Relaxed point defects in ZnGa3ON3 (P1)

Each is one defect in a periodic cell, named by the atoms that it adds and removes. Nearby atoms may have rearranged, and its site needn't be the most stable one. Unless it was free, the lattice is the bulk crystal's, which may come from another functional.

O in place of one Ga atom (Ga35N36O13Zn12, charge +1, atomic moments summing to 1.5 μB), loosely relaxed in r2SCAN:
96
Lattice="9.5924 -5.5389 0.0004 0.0018 11.0775 0.0001 6.3851 -0.0126 10.3934" pbc="T T T"
Zn 6.405 0.014 0.005
Ga 7.929 2.712 0.024
Ga 4.743 2.76 0.049
Ga 6.31 5.528 0.03
Zn 9.587 5.529 0.004
Ga 4.721 8.233 0.036
Ga 1.555 8.286 0.048
Ga 7.961 -2.779 0.055
Ga 3.097 -0.017 0.087
Ga 9.514 -0.011 0.065
Ga 1.552 2.687 0.085
N 6.374 5.521 1.941
N 7.923 -2.86 1.98
N 3.181 -0.049 2.02
N 9.596 -0.027 1.977
N 4.695 2.67 2.025
N 7.937 2.735 1.972
N 1.531 8.2 1.962
N 4.743 8.241 1.97
O 6.296 0.003 2.053
N 1.568 2.692 2.053
O 3.092 5.509 2.05
O 9.459 5.523 2.051
Ga 4.718 -0.998 2.62
Zn 7.989 -0.99 2.568
Ga 9.551 1.792 2.634
Ga 6.323 1.859 2.639
Zn 11.167 4.514 2.645
Zn 4.785 4.554 2.573
Ga 6.35 7.329 2.627
Ga 3.11 7.379 2.636
Ga 9.5 -3.706 2.656
Ga 11.103 -0.981 2.67
Ga 3.152 1.719 2.702
Ga 7.882 4.567 2.656
N 5.051 -1.093 4.496
N 9.493 -3.768 4.577
N 11.164 -0.966 4.601
N 9.532 1.729 4.566
N 6.297 1.797 4.566
O 10.863 4.428 4.586
N 7.868 4.611 4.576
N 3.086 7.31 4.561
N 6.352 7.332 4.565
O 7.971 -0.981 4.679
O 4.713 4.558 4.693
N 3.17 1.669 4.868
Zn 11.064 -2.815 5.25
Zn 7.959 2.735 5.179
Ga 11.086 2.673 5.191
Ga 9.46 5.491 5.217
Zn 4.692 8.231 5.187
Ga 7.923 8.203 5.231
Ga 6.372 0.025 5.268
Ga 9.599 -0.027 5.264
Ga 12.672 0 5.28
Ga 4.826 2.712 5.318
Ga 6.371 5.549 5.263
O 12.832 -5.156 5.485
N 12.702 5.778 6.908
N 11.137 2.748 7.146
N 6.386 0.029 7.183
N 9.48 0.008 7.182
N 12.785 0.004 7.199
N 4.782 2.8 7.222
N 6.297 5.561 7.177
N 9.578 5.56 7.15
N 7.918 8.306 7.169
O 11.104 -2.799 7.31
O 7.942 2.703 7.287
O 4.715 8.252 7.276
Ga 11.103 4.591 7.735
Zn 4.728 10.203 7.691
Ga 12.76 -3.585 7.846
Zn 11.122 -0.843 7.845
Ga 9.56 1.803 7.841
Zn 7.939 4.654 7.81
Ga 6.356 7.354 7.837
Ga 7.941 -0.934 7.858
Ga 14.354 -0.891 7.877
Ga 6.336 1.812 7.9
Ga 12.688 1.804 7.865
Ga 9.478 7.344 7.853
N 11.209 4.559 9.687
N 12.735 -3.717 9.752
N 7.979 -0.989 9.788
N 14.379 -0.981 9.798
N 9.538 1.812 9.788
N 6.342 1.865 9.807
N 12.713 1.873 9.782
O 14.263 4.554 9.77
N 6.333 7.357 9.769
N 9.523 7.397 9.759
O 11.079 -0.993 9.893
O 7.9 4.526 9.881
Zn 9.604 5.523 10.366

O in place of one Ga atom (Ga35N36O13Zn12, charge -1), loosely relaxed in r2SCAN:
96
Lattice="9.5924 -5.5389 0.0004 0.0018 11.0775 0.0001 6.3851 -0.0126 10.3934" pbc="T T T"
Ga 1.529 2.686 0.048
Ga 7.928 2.706 0.045
Zn 3.187 5.542 0.001
Ga 6.297 5.523 0.015
Zn 9.584 5.527 0.002
Ga 4.723 8.233 0.048
Ga 1.553 8.284 0.046
Ga 7.944 -2.785 0.062
Ga 3.087 -0.032 0.052
Ga 9.493 -0.015 0.067
Ga 4.74 2.743 0.053
N 7.923 -2.846 1.992
N 3.168 -0.03 1.963
O 6.293 0.019 2.035
N 9.579 -0.011 1.982
N 1.541 2.724 2.001
N 4.713 2.678 2
N 7.939 2.74 1.993
N 6.373 5.542 1.952
N 1.528 8.218 1.964
N 4.728 8.272 1.984
O 3.074 5.535 2.077
O 9.465 5.539 2.055
Zn 7.97 -0.979 2.592
Ga 3.137 1.759 2.606
Zn 4.783 4.563 2.555
Ga 6.338 7.351 2.64
Ga 9.499 -3.694 2.662
Ga 4.696 -0.954 2.651
Ga 11.087 -0.971 2.67
Ga 9.553 1.807 2.653
Ga 6.32 1.864 2.659
Zn 11.181 4.54 2.655
Ga 7.878 4.585 2.661
Ga 3.106 7.41 2.665
N 4.919 -0.948 4.501
N 9.505 -3.766 4.581
N 11.176 -0.969 4.597
N 9.561 1.737 4.582
N 3.285 1.778 4.588
N 6.335 1.818 4.576
O 10.872 4.438 4.584
N 7.884 4.628 4.584
N 3.094 7.34 4.583
N 6.346 7.357 4.579
O 7.981 -0.975 4.679
O 4.734 4.624 4.673
Zn 11.133 -2.863 5.201
O 3.549 0.57 5.194
Zn 7.976 2.743 5.183
Ga 11.103 2.703 5.229
Ga 9.486 5.494 5.249
Ga 7.929 8.209 5.229
Zn 4.698 8.333 5.182
Ga 6.297 0.032 5.264
Ga 9.605 -0.032 5.264
Ga 12.683 0.019 5.272
Ga 4.82 2.739 5.264
Ga 6.377 5.573 5.261
N 6.399 -0.004 7.179
N 9.492 -0.03 7.182
N 12.777 -0.005 7.193
N 11.116 2.729 7.18
N 4.74 2.755 7.189
N 6.276 5.53 7.178
N 9.553 5.515 7.18
N 7.93 8.273 7.173
O 11.135 -2.865 7.266
O 7.934 2.668 7.298
O 4.739 8.215 7.283
N 12.656 5.536 7.373
Zn 14.307 4.663 7.71
Ga 12.763 -3.764 7.849
Ga 7.936 -0.958 7.834
Zn 11.136 -0.912 7.805
Ga 9.562 1.769 7.834
Zn 7.919 4.627 7.798
Ga 11.119 4.59 7.826
Ga 6.357 7.323 7.836
Ga 9.503 7.307 7.843
Ga 14.329 -0.94 7.854
Ga 6.3 1.78 7.87
Ga 12.694 1.804 7.856
N 12.725 -3.695 9.8
N 7.967 -1.002 9.769
N 14.372 -0.991 9.787
N 9.524 1.798 9.781
N 6.321 1.86 9.786
N 12.717 1.868 9.776
N 11.145 4.532 9.8
N 6.332 7.347 9.777
N 9.523 7.399 9.759
O 11.075 -1 9.869
O 7.872 4.53 9.878
O 14.286 4.533 9.876
Zn 12.783 -0.004 10.386

O in place of one Ga atom (Ga35N36O13Zn12, charge -3), loosely relaxed in r2SCAN:
96
Lattice="9.5924 -5.5389 0.0004 0.0018 11.0775 0.0001 6.3851 -0.0126 10.3934" pbc="T T T"
Ga 7.916 -2.79 0.017
Zn 3.156 5.564 0.036
Ga 4.745 8.234 0.018
Ga 1.554 8.28 0.044
Zn 0.015 11.07 0.008
Ga 3.09 -0.04 0.085
Ga 9.492 -0.029 0.067
Ga 1.533 2.681 0.061
Ga 4.72 2.705 0.091
Ga 7.939 2.673 0.058
N 6.402 5.537 1.802
N 7.933 -2.849 1.961
N 3.186 -0.03 1.99
O 6.303 0.01 2.021
N 9.576 -0.015 1.979
N 4.719 2.648 2.023
N 1.559 2.724 2.007
N 7.941 2.712 2
N 1.529 8.211 1.963
N 4.726 8.257 1.961
O 3.072 5.536 2.097
O 9.499 5.54 2.064
Zn 4.828 4.567 2.45
Zn 7.962 -0.994 2.59
Ga 7.87 4.594 2.596
Ga 6.345 7.31 2.572
Ga 9.507 -3.687 2.652
Ga 4.713 -0.981 2.706
Ga 11.086 -0.972 2.676
Ga 3.158 1.739 2.729
Ga 6.322 1.844 2.67
Ga 9.554 1.804 2.658
Zn 11.206 4.534 2.663
Ga 3.119 7.41 2.663
N 4.919 -0.99 4.522
N 7.917 4.635 4.54
N 6.371 7.312 4.524
N 9.491 -3.749 4.569
N 11.132 -0.858 4.583
N 6.337 1.81 4.581
N 9.551 1.776 4.583
N 3.162 2.072 4.631
O 10.9 4.43 4.586
O 4.764 4.656 4.632
N 3.101 7.341 4.577
O 7.998 -0.971 4.673
Zn 4.74 8.306 5.141
Zn 11.039 -2.726 5.201
Ga 6.244 0.006 5.244
Ga 12.702 0.014 5.246
Ga 11.118 2.698 5.228
Ga 4.812 2.75 5.228
Zn 7.961 2.765 5.17
Ga 9.526 5.51 5.228
Ga 6.405 5.558 5.232
Ga 7.907 8.209 5.203
Ga 9.579 0.014 5.267
O 12.683 -4.512 5.671
N 6.421 -0.008 7.167
N 9.498 -0.035 7.183
N 12.793 -0.018 7.174
N 11.115 2.7 7.179
N 4.79 2.767 7.159
N 6.306 5.511 7.158
N 9.593 5.506 7.165
N 7.923 8.263 7.159
O 11.08 -2.841 7.269
O 7.954 2.666 7.293
O 4.758 8.157 7.267
Ga 12.757 -3.872 7.574
Zn 4.794 10.126 7.698
Ga 7.946 -0.966 7.831
Ga 14.346 -0.961 7.837
Zn 11.152 -0.923 7.806
Ga 9.562 1.752 7.848
Zn 7.95 4.622 7.792
Ga 6.372 7.294 7.832
Ga 9.506 7.302 7.836
Ga 6.302 1.778 7.857
Ga 12.702 1.788 7.852
Ga 11.097 4.53 7.901
N 12.733 5.386 8.027
N 12.714 -3.599 9.712
N 7.987 -1.01 9.767
N 14.381 -0.977 9.768
N 9.51 1.769 9.787
N 6.327 1.859 9.776
N 12.715 1.863 9.772
N 6.347 7.321 9.773
N 9.515 7.4 9.754
O 11.066 -0.976 9.865
O 7.857 4.522 9.869
N 11.012 4.465 9.876
O 14.407 4.459 9.948
Ga 12.689 5.503 10.086
Zn 12.781 -0.018 10.381

O in place of one Ga atom (Ga35N36O13Zn12, charge -2, atomic moments summing to 0.8 μB), loosely relaxed in r2SCAN:
96
Lattice="9.5924 -5.5389 0.0004 0.0018 11.0775 0.0001 6.3851 -0.0126 10.3934" pbc="T T T"
Ga 7.931 -2.779 0.041
Ga 1.528 2.685 0.042
Zn 3.161 5.563 0.029
Ga 4.733 8.245 0.043
Ga 1.552 8.28 0.044
Zn 0.006 11.067 0.004
Ga 3.085 -0.043 0.076
Ga 9.496 -0.024 0.066
Ga 4.724 2.708 0.079
Ga 7.938 2.675 0.057
N 6.396 5.55 1.812
N 7.93 -2.841 1.976
N 3.171 -0.025 1.987
O 6.285 0.005 2.044
N 9.574 -0.009 1.98
N 1.542 2.734 1.992
N 4.719 2.658 2.019
N 7.938 2.716 2
N 1.528 8.213 1.964
N 4.721 8.28 1.984
O 3.072 5.542 2.092
O 9.488 5.542 2.06
Zn 4.824 4.577 2.444
Ga 9.5 -3.69 2.648
Zn 7.963 -0.984 2.589
Ga 3.136 1.765 2.636
Ga 7.862 4.597 2.596
Ga 6.341 7.322 2.582
Ga 4.687 -0.962 2.723
Ga 11.087 -0.963 2.661
Ga 6.322 1.847 2.666
Ga 9.552 1.808 2.657
Zn 11.185 4.535 2.659
Ga 3.113 7.412 2.668
N 7.901 4.634 4.541
N 6.361 7.334 4.537
N 9.502 -3.757 4.567
N 4.873 -0.952 4.567
N 11.156 -0.906 4.58
N 6.335 1.812 4.58
N 9.556 1.755 4.586
N 3.222 1.992 4.586
O 10.891 4.429 4.588
O 4.757 4.652 4.634
N 3.098 7.343 4.583
O 7.987 -0.973 4.677
Zn 11.058 -2.761 5.195
Ga 11.112 2.697 5.234
Ga 4.843 2.784 5.236
Zn 7.97 2.76 5.168
Ga 9.507 5.498 5.225
Ga 6.397 5.571 5.235
Ga 7.916 8.206 5.21
Zn 4.725 8.314 5.165
Ga 6.264 0.014 5.257
Ga 9.591 -0.009 5.264
Ga 12.701 0.02 5.251
O 12.772 -4.622 5.444
O 11.132 -2.884 7.241
N 6.421 -0.01 7.173
N 9.507 -0.048 7.18
N 12.79 -0.023 7.176
N 11.118 2.704 7.184
N 4.768 2.756 7.16
N 6.301 5.509 7.159
N 9.589 5.504 7.161
N 7.936 8.258 7.163
O 7.951 2.661 7.292
O 4.755 8.164 7.277
Ga 12.783 -3.815 7.738
Zn 4.787 10.133 7.707
Ga 7.949 -0.97 7.834
Ga 14.344 -0.953 7.847
Zn 11.156 -0.936 7.805
Ga 9.565 1.746 7.844
Zn 7.946 4.621 7.791
Ga 6.374 7.296 7.835
Ga 9.516 7.294 7.839
Ga 6.308 1.774 7.86
Ga 12.7 1.783 7.858
Ga 11.097 4.537 7.894
N 12.723 5.428 7.98
N 12.718 -3.596 9.762
N 7.98 -1.01 9.768
N 14.381 -0.976 9.776
N 9.51 1.769 9.785
N 6.32 1.859 9.775
N 12.715 1.857 9.778
N 6.347 7.325 9.773
N 9.523 7.404 9.754
O 11.065 -0.981 9.862
O 7.861 4.526 9.866
N 11.025 4.47 9.866
O 14.386 4.465 9.935
Ga 12.687 5.5 10.111
Zn 12.779 -0.022 10.392

N in place of one Zn atom (Ga36N37O12Zn11, charge +1), loosely relaxed in r2SCAN:
96
Lattice="9.5924 -5.5389 0.0004 0.0018 11.0775 0.0001 6.3851 -0.0126 10.3934" pbc="T T T"
Zn 6.4 -0.005 0.009
Ga 9.503 -0.016 0.036
Ga 4.753 2.733 0.025
Zn 3.201 5.51 0.015
Ga 4.732 8.225 0.033
Ga 7.96 -2.799 0.051
Ga 3.095 -0.017 0.06
Ga 7.926 2.687 0.052
Ga 6.308 5.507 0.088
Ga 1.545 8.282 0.076
N 1.549 2.74 1.855
N 7.957 -2.847 1.994
N 3.162 0.019 1.987
N 9.59 -0.013 1.968
N 4.712 2.686 1.973
N 7.938 2.734 2.016
N 6.394 5.533 2.01
N 1.527 8.221 2.012
N 4.748 8.275 2.019
O 6.276 0.004 2.098
O 3.078 5.503 2.102
O 9.493 5.56 2.082
Zn 7.975 -0.973 2.547
Ga 9.575 -3.645 2.572
Ga 11.085 -1.023 2.576
Ga 3.101 1.844 2.556
Ga 9.552 1.788 2.647
Zn 4.795 4.553 2.559
Ga 3.122 7.377 2.648
Ga 6.377 7.36 2.639
Zn 1.586 10.087 2.56
Ga 4.67 -0.954 2.651
Ga 6.294 1.871 2.657
Ga 7.915 4.585 2.671
N 9.88 -3.533 4.542
N 11.137 -1.329 4.548
N 2.797 2.014 4.538
N 4.652 -0.854 4.587
N 9.577 1.689 4.589
N 6.203 1.837 4.588
N 8.033 4.688 4.598
N 3.103 7.231 4.578
N 6.473 7.378 4.586
O 7.911 -0.952 4.664
O 4.76 4.591 4.673
O 11.133 4.557 4.676
N 11.138 -2.803 5.001
Ga 11.136 2.621 5.239
Zn 7.939 2.735 5.174
Zn 4.749 8.271 5.175
Ga 9.579 -0.113 5.275
Ga 12.687 -0.106 5.281
Ga 6.24 0.017 5.266
Ga 4.624 2.728 5.254
Ga 6.435 5.571 5.266
Ga 9.591 5.602 5.289
Ga 12.686 5.602 5.275
Ga 8.037 8.264 5.262
N 6.383 -0.024 7.172
N 9.499 -0.045 7.171
N 12.765 -0.035 7.183
N 4.689 2.733 7.174
N 11.135 2.736 7.168
N 6.283 5.523 7.169
N 9.605 5.557 7.19
N 12.672 5.552 7.176
N 7.969 8.269 7.187
O 7.932 2.668 7.26
O 4.743 8.211 7.265
O 11.13 -2.842 7.703
Ga 14.331 -0.956 7.849
Zn 11.133 -0.925 7.849
Ga 6.283 1.782 7.822
Ga 9.565 1.762 7.804
Ga 12.707 1.773 7.847
Zn 7.95 4.642 7.761
Zn 14.317 4.633 7.792
Ga 6.373 7.322 7.831
Ga 12.731 -3.752 7.909
Ga 7.939 -0.957 7.851
Ga 11.141 4.585 7.85
Ga 9.523 7.33 7.941
N 9.541 1.796 9.74
N 6.316 1.85 9.734
N 12.758 -3.757 9.849
N 7.974 -1.003 9.786
N 14.373 -1.001 9.785
N 12.728 1.85 9.767
O 7.884 4.546 9.825
N 11.183 4.537 9.786
N 6.333 7.355 9.776
O 11.08 -0.985 9.944
O 14.279 4.526 9.875
N 9.495 7.366 9.861
Ga 7.918 2.682 10.325
Zn 6.381 -0.015 10.372

N in place of one Zn atom (Ga36N37O12Zn11, charge +3), loosely relaxed in r2SCAN:
96
Lattice="9.5924 -5.5389 0.0004 0.0018 11.0775 0.0001 6.3851 -0.0126 10.3934" pbc="T T T"
Ga 7.945 -2.792 0.039
Zn 6.394 -0.004 0.009
Ga 9.5 -0.01 0.036
Ga 4.759 2.738 0.022
Ga 3.101 -0.028 0.052
Ga 7.932 2.693 0.052
Ga 6.307 5.519 0.075
Ga 4.732 8.229 0.075
Ga 1.556 8.274 0.063
N 1.553 2.73 1.886
N 7.947 -2.843 2.004
N 3.164 0.004 2
N 9.58 -0.012 1.984
N 4.723 2.694 1.987
N 7.941 2.735 2.016
N 6.401 5.542 1.997
N 1.535 8.208 2
N 4.748 8.272 2.036
O 6.27 0.003 2.099
O 3.076 5.499 2.116
O 9.505 5.558 2.113
Ga 9.552 -3.665 2.494
Zn 7.96 -0.965 2.549
Ga 11.088 -1.002 2.495
Ga 3.132 1.826 2.476
Zn 4.808 4.565 2.55
Ga 9.552 1.8 2.643
Ga 6.368 7.352 2.649
Zn 1.59 10.066 2.554
Ga 4.682 -0.96 2.664
Ga 6.31 1.865 2.655
Ga 7.905 4.58 2.665
Ga 3.121 7.383 2.657
N 9.94 -3.489 4.61
N 12.325 -3.49 4.618
N 11.134 -1.411 4.609
N 4.657 -0.858 4.593
N 9.572 1.697 4.585
N 6.207 1.839 4.585
N 8.025 4.683 4.592
N 3.102 7.233 4.582
N 6.469 7.378 4.589
N 11.138 -2.798 4.726
O 7.89 -0.937 4.664
O 11.132 4.536 4.673
O 4.774 4.606 4.668
Zn 7.936 2.738 5.189
Zn 4.748 8.271 5.193
Ga 9.498 -0.064 5.304
Ga 12.763 -0.062 5.317
Ga 6.221 0.034 5.287
Ga 11.132 2.601 5.256
Ga 4.701 2.778 5.281
Ga 9.585 5.514 5.313
Ga 12.685 5.513 5.306
Ga 6.453 5.58 5.285
Ga 7.962 8.313 5.292
N 9.499 -0.05 7.187
N 6.379 -0.022 7.186
N 12.761 -0.039 7.203
N 4.694 2.741 7.183
N 11.134 2.732 7.177
N 6.286 5.521 7.18
N 9.603 5.548 7.196
N 12.672 5.547 7.187
N 7.964 8.276 7.197
O 7.933 2.666 7.274
O 4.74 8.206 7.269
O 11.131 -2.861 7.41
Zn 11.131 -0.96 7.843
Ga 6.285 1.78 7.841
Ga 9.568 1.764 7.819
Zn 7.946 4.638 7.783
Zn 14.319 4.626 7.805
Ga 6.369 7.319 7.844
Ga 12.717 -3.739 7.884
Ga 7.93 -0.951 7.87
Ga 14.335 -0.949 7.869
Ga 12.704 1.778 7.865
Ga 11.141 4.577 7.864
Ga 9.543 7.342 7.905
N 12.733 -3.734 9.822
N 7.974 -1.004 9.8
N 14.372 -0.996 9.799
N 6.31 1.849 9.759
N 9.542 1.794 9.759
N 12.731 1.851 9.781
N 11.182 4.539 9.793
N 6.338 7.355 9.783
N 9.524 7.388 9.822
O 11.079 -1.001 9.924
O 7.889 4.546 9.859
O 14.277 4.534 9.878
Ga 7.92 2.679 10.316
Zn 9.593 5.518 10.381
Zn 6.378 11.051 10.368

N in place of one Zn atom (Ga36N37O12Zn11, charge -1), loosely relaxed in r2SCAN:
96
Lattice="9.5924 -5.5389 0.0004 0.0018 11.0775 0.0001 6.3851 -0.0126 10.3934" pbc="T T T"
Zn 9.591 -5.521 0
Ga 7.961 -2.715 0.006
Ga 9.439 -0.061 0.016
Zn 6.387 0.012 0.043
Ga 7.913 2.683 0.047
Zn 3.188 5.53 0.018
Ga 1.542 8.271 0.037
Ga 3.089 -0.026 0.057
Ga 1.541 2.7 0.05
Ga 4.759 2.757 0.059
Ga 6.309 5.547 0.062
Ga 4.733 8.247 0.05
N 8.105 -2.58 1.942
N 9.45 -0.286 1.933
N 3.13 -0.026 1.979
O 6.108 0.096 1.973
N 1.595 2.713 1.979
N 4.734 2.747 1.99
N 7.919 2.724 1.99
N 6.454 5.658 1.978
N 1.471 8.115 1.972
N 4.745 8.301 1.992
O 3.091 5.529 2.082
O 9.486 5.537 2.071
Zn 11.144 4.486 2.547
Ga 9.461 1.666 2.629
Ga 3.179 1.797 2.635
Zn 4.838 4.624 2.553
Ga 3.123 7.391 2.649
Ga 6.441 7.518 2.63
Ga 9.564 -3.629 2.676
N 8.553 -1.297 2.652
Ga 11.072 -1.029 2.685
Ga 4.7 -0.923 2.652
Ga 6.294 1.828 2.655
Ga 7.909 4.581 2.655
N 9.508 -3.749 4.588
N 4.729 -0.906 4.586
N 11.133 -0.913 4.596
N 9.546 1.742 4.559
N 3.167 1.796 4.574
N 6.299 1.791 4.582
N 7.942 4.614 4.581
N 3.114 7.346 4.569
N 6.403 7.381 4.556
O 4.746 4.6 4.663
O 11.119 4.561 4.668
O 7.893 -0.95 5.102
Zn 11.137 -2.802 5.192
Ga 12.674 0.011 5.239
Ga 11.104 2.648 5.214
Ga 4.735 2.675 5.219
Zn 7.936 2.718 5.174
Ga 12.774 5.539 5.25
Ga 6.403 5.578 5.218
Zn 4.754 8.285 5.173
Ga 6.278 -0.003 5.288
Ga 9.544 -0.043 5.279
Ga 9.485 5.538 5.259
Ga 7.958 8.257 5.258
N 6.283 5.529 7.135
N 6.337 0.007 7.233
N 9.503 -0.004 7.217
N 12.767 -0.002 7.151
N 4.724 2.745 7.16
N 11.122 2.74 7.161
N 9.581 5.517 7.182
N 12.669 5.528 7.172
N 7.934 8.244 7.22
O 11.127 -2.867 7.299
O 7.935 2.67 7.284
O 4.741 8.213 7.28
Ga 12.757 -3.754 7.833
Ga 7.923 -0.948 7.807
Zn 11.137 -0.9 7.811
Ga 14.317 -0.937 7.781
Ga 12.695 1.785 7.844
Zn 7.924 4.629 7.775
Ga 11.132 4.585 7.842
Zn 14.308 4.629 7.817
Ga 6.361 7.307 7.839
Ga 6.293 1.796 7.865
Ga 9.564 1.78 7.851
Ga 9.5 7.309 7.875
N 14.321 -0.964 9.694
N 12.745 -3.705 9.782
N 7.96 -1.003 9.777
N 9.539 1.817 9.788
N 6.326 1.887 9.778
N 12.713 1.872 9.75
O 7.872 4.54 9.847
N 11.182 4.561 9.786
N 6.321 7.323 9.786
N 9.533 7.391 9.791
O 11.064 -1.005 9.859
O 14.274 4.535 9.887

N in place of one Zn atom (Ga36N37O12Zn11, charge -3), loosely relaxed in r2SCAN:
96
Lattice="9.5924 -5.5389 0.0004 0.0018 11.0775 0.0001 6.3851 -0.0126 10.3934" pbc="T T T"
Ga 3.1 -0.014 0.047
Ga 9.519 0.019 0.014
Ga 7.938 2.678 0.029
Ga 4.723 8.237 0.047
Ga 1.56 8.297 0.032
Ga 7.973 -2.735 0.094
Zn 6.436 0.004 0.07
Ga 1.523 2.711 0.086
Ga 4.769 2.761 0.068
Zn 3.146 5.538 0.102
Ga 6.296 5.525 0.067
N 9.94 0.203 1.762
N 8.015 -3.008 2.017
N 3.196 0.041 1.971
O 6.181 0.072 2.001
N 1.487 2.658 2
N 4.747 2.712 1.99
N 7.94 2.707 1.976
O 9.501 5.37 2.016
N 6.426 5.52 1.964
N 1.573 8.3 1.964
N 4.767 8.311 1.983
O 3.286 5.629 2.054
Ga 4.741 -0.924 2.645
Ga 6.323 1.817 2.649
Ga 9.598 1.802 2.608
Ga 3.147 1.866 2.636
Zn 4.79 4.575 2.563
Ga 6.338 7.33 2.625
Ga 3.117 7.381 2.618
Zn 1.66 10.106 2.587
Ga 9.575 -3.905 2.676
Ga 7.89 4.521 2.654
Ga 10.191 -1.262 2.82
N 8.329 -1.936 3.043
N 6.37 7.332 4.544
N 9.585 -3.911 4.588
N 4.735 -0.899 4.588
N 11.003 -0.944 4.606
N 3.173 1.82 4.582
N 6.288 1.814 4.581
N 9.583 1.836 4.567
N 7.924 4.593 4.581
N 3.11 7.327 4.561
O 4.723 4.586 4.682
O 11.165 4.559 4.693
Ga 8.01 -2.715 4.881
Zn 4.755 8.274 5.141
Zn 11.108 -2.825 5.198
O 7.925 -0.778 5.213
Ga 12.61 -0.035 5.159
Ga 4.732 2.695 5.232
Zn 7.932 2.708 5.18
Ga 11.153 2.674 5.231
Ga 6.396 5.57 5.233
Ga 12.783 -5.514 5.253
Ga 6.264 0.035 5.301
Ga 9.481 5.463 5.303
Ga 9.572 0.085 5.356
N 12.772 -0.019 7.117
N 6.284 5.536 7.148
N 7.966 8.27 7.061
N 4.726 2.754 7.177
N 11.137 2.751 7.18
N 9.575 5.489 7.209
N 12.666 5.539 7.176
O 4.727 8.216 7.247
O 11.138 -2.87 7.308
N 6.311 0.02 7.25
N 9.541 0.05 7.275
O 7.927 2.663 7.283
Ga 7.941 -0.948 7.717
Zn 11.153 -0.904 7.822
Ga 14.325 -0.927 7.815
Ga 12.704 1.764 7.832
Zn 7.912 4.626 7.797
Zn 14.297 4.618 7.812
Ga 9.471 7.319 7.825
Ga 6.405 7.362 7.752
Ga 12.762 -3.751 7.857
Ga 6.286 1.801 7.891
Ga 9.567 1.823 7.893
Ga 11.134 4.593 7.867
N 7.997 -0.99 9.715
N 14.383 -0.973 9.749
N 12.723 1.858 9.746
N 6.339 7.398 9.692
N 9.529 7.392 9.749
N 12.752 -3.713 9.8
N 9.535 1.843 9.815
N 6.321 1.87 9.794
O 7.893 4.5 9.801
N 11.167 4.559 9.79
O 11.094 -0.999 9.871
O 14.264 4.53 9.867
Zn 6.402 -0.031 10.342

N in place of one Zn atom (Ga36N37O12Zn11, charge +2, atomic moments summing to 0.8 μB), loosely relaxed in r2SCAN:
96
Lattice="9.5924 -5.5389 0.0004 0.0018 11.0775 0.0001 6.3851 -0.0126 10.3934" pbc="T T T"
Ga 7.953 -2.794 0.046
Zn 6.397 -0.003 0.009
Ga 9.504 -0.013 0.04
Ga 4.755 2.738 0.029
Ga 3.1 -0.021 0.059
Ga 7.929 2.692 0.054
Ga 6.304 5.517 0.079
Ga 4.733 8.229 0.074
Ga 1.555 8.279 0.065
N 1.55 2.736 1.877
N 7.951 -2.846 1.998
N 3.167 0.012 1.995
N 9.586 -0.011 1.979
N 4.716 2.691 1.984
N 7.939 2.736 2.019
N 6.395 5.541 2.002
N 1.532 8.213 2.003
N 4.749 8.273 2.038
O 6.273 0.003 2.099
O 3.076 5.505 2.104
O 9.498 5.559 2.098
Ga 9.561 -3.655 2.541
Zn 7.968 -0.969 2.546
Ga 11.088 -1.009 2.543
Ga 3.117 1.835 2.527
Ga 9.552 1.795 2.647
Zn 4.799 4.561 2.554
Zn 1.589 10.076 2.552
Ga 4.678 -0.955 2.663
Ga 6.302 1.869 2.657
Ga 7.909 4.586 2.667
Ga 3.12 7.38 2.658
Ga 6.376 7.356 2.651
N 9.904 -3.515 4.568
N 12.365 -3.513 4.57
N 11.137 -1.367 4.573
N 4.654 -0.857 4.595
N 9.576 1.688 4.589
N 6.203 1.839 4.588
N 8.027 4.685 4.595
N 3.101 7.227 4.585
N 6.473 7.377 4.594
O 7.902 -0.946 4.666
O 11.134 4.544 4.673
O 4.763 4.597 4.672
N 11.139 -2.801 4.789
Zn 7.938 2.735 5.184
Zn 4.748 8.269 5.189
Ga 9.541 -0.094 5.295
Ga 12.721 -0.091 5.306
Ga 6.232 0.027 5.277
Ga 11.134 2.609 5.252
Ga 4.659 2.752 5.272
Ga 6.442 5.573 5.278
Ga 9.589 5.551 5.302
Ga 12.684 5.551 5.297
Ga 8.001 8.289 5.284
N 6.381 -0.023 7.18
N 9.499 -0.048 7.184
N 12.762 -0.039 7.199
N 4.694 2.738 7.182
N 11.134 2.733 7.175
N 6.285 5.522 7.177
N 12.672 5.547 7.187
N 9.603 5.55 7.194
N 7.965 8.273 7.196
O 7.933 2.666 7.268
O 4.741 8.207 7.271
O 11.133 -2.856 7.45
Zn 11.13 -0.949 7.848
Ga 6.284 1.78 7.833
Ga 9.566 1.762 7.818
Zn 7.948 4.639 7.776
Zn 14.319 4.629 7.801
Ga 6.371 7.32 7.841
Ga 12.722 -3.744 7.889
Ga 7.933 -0.953 7.864
Ga 14.334 -0.952 7.862
Ga 12.705 1.773 7.86
Ga 11.139 4.579 7.86
Ga 9.541 7.34 7.909
N 6.313 1.851 9.748
N 12.737 -3.737 9.828
N 7.974 -1 9.796
N 14.373 -0.996 9.795
N 9.541 1.797 9.755
N 12.729 1.853 9.778
O 7.888 4.548 9.844
N 11.18 4.54 9.792
N 6.338 7.355 9.783
N 9.522 7.388 9.827
O 11.08 -0.999 9.927
O 14.276 4.533 9.878
Ga 7.918 2.682 10.33
Zn 9.589 5.516 10.39
Zn 6.38 11.059 10.373
